Relaxed crystal structures

Mg4Mo2O9 (C2/c), relaxed in r2SCAN+rVV10:
{"group": "C2/c", "cell": {"a": 8.893, "b": 5.098, "c": 13.927, "beta": 90.65}, "sites": [["Mg", "8f", 0.1625, 0.0051, 0.4821], ["Mg", "8f", 0.1659, 0.0009, 0.6891], ["Mo", "8f", 0, 0.4951, 0.6442], ["O", "4e", 0, 0.7921, 0.25], ["O", "8f", 0.0214, 0.1682, 0.0827], ["O", "8f", 0.1434, 0.3566, 0.2491], ["O", "8f", 0.1646, 0.3181, 0.5859], ["O", "8f", 0.1681, 0.3609, 0.9146]]}

Mg4Mo2O9 (P-3c1), relaxed in r2SCAN+rVV10:
{"group": "P-3c1", "cell": {"a": 5.157, "c": 13.507}, "sites": [["Mo", "4c", 0, 0, 0.345], ["Mg", "4d", "1/3", "2/3", 0.0221], ["Mg", "4d", "1/3", "2/3", 0.3148], ["O", "6f", 0.3128, 0, 0.25], ["O", "12g", 0.3378, 0.3061, 0.0868]]}

Cu2MoO4 (Fddd), relaxed in r2SCAN+rVV10:
{"group": "Fddd", "origin": 2, "cell": {"a": 7.809, "b": 10.143, "c": 9.807}, "sites": [["Cu", "16g", 0.125, 0.125, 0.4929], ["Mo", "8a", 0.125, 0.125, 0.125], ["O", "32h", 0.0017, 0.2758, 0.4852]]}

ScMo2O6 (P21/c), relaxed in r2SCAN+rVV10:
{"group": "P2_1/c", "cell": {"a": 7.523, "b": 4.803, "c": 5.655, "beta": 97.02}, "sites": [["Sc", "2a", 0, 0, 0], ["Mo", "4e", 0.3436, 0.0104, 0.3744], ["O", "4e", 0.1158, 0.6825, 0.8193], ["O", "4e", 0.2513, 0.2144, 0.0691], ["O", "4e", 0.4324, 0.7253, 0.1568]]}

ScMo2O6 (P-1), relaxed in r2SCAN+U+rVV10:
{"group": "P-1", "cell": {"a": 7.865, "b": 4.674, "c": 5.658, "alpha": 90.04, "beta": 92.11, "gamma": 90.64}, "sites": [["Sc", "1a", 0, 0, 0], ["Sc", "1g", 0, 0.5, 0.5], ["Mo", "2i", 0.3307, -0.0054, 0.3315], ["Mo", "2i", 0.3288, 0.4972, 0.83], ["O", "2i", 0.1118, 0.687, 0.8042], ["O", "2i", 0.1086, 0.8204, 0.3044], ["O", "2i", 0.2451, 0.2145, 0.0328], ["O", "2i", 0.2442, 0.3065, 0.5387], ["O", "2i", 0.4365, 0.699, 0.128], ["O", "2i", 0.4362, 0.7963, 0.6389]]}

Cu2MoO4 (C2/c), relaxed in r2SCAN+rVV10:
{"group": "C2/c", "cell": {"a": 12.226, "b": 5.817, "c": 4.91, "beta": 105.49}, "sites": [["Mo", "4e", 0, 0.1853, 0.25], ["O", "8f", 0.9124, 0.9016, 0.3785], ["O", "8f", 0.8941, 0.3684, 0.3115], ["Cu", "8f", 0.7576, 0.8873, 0.2544]]}
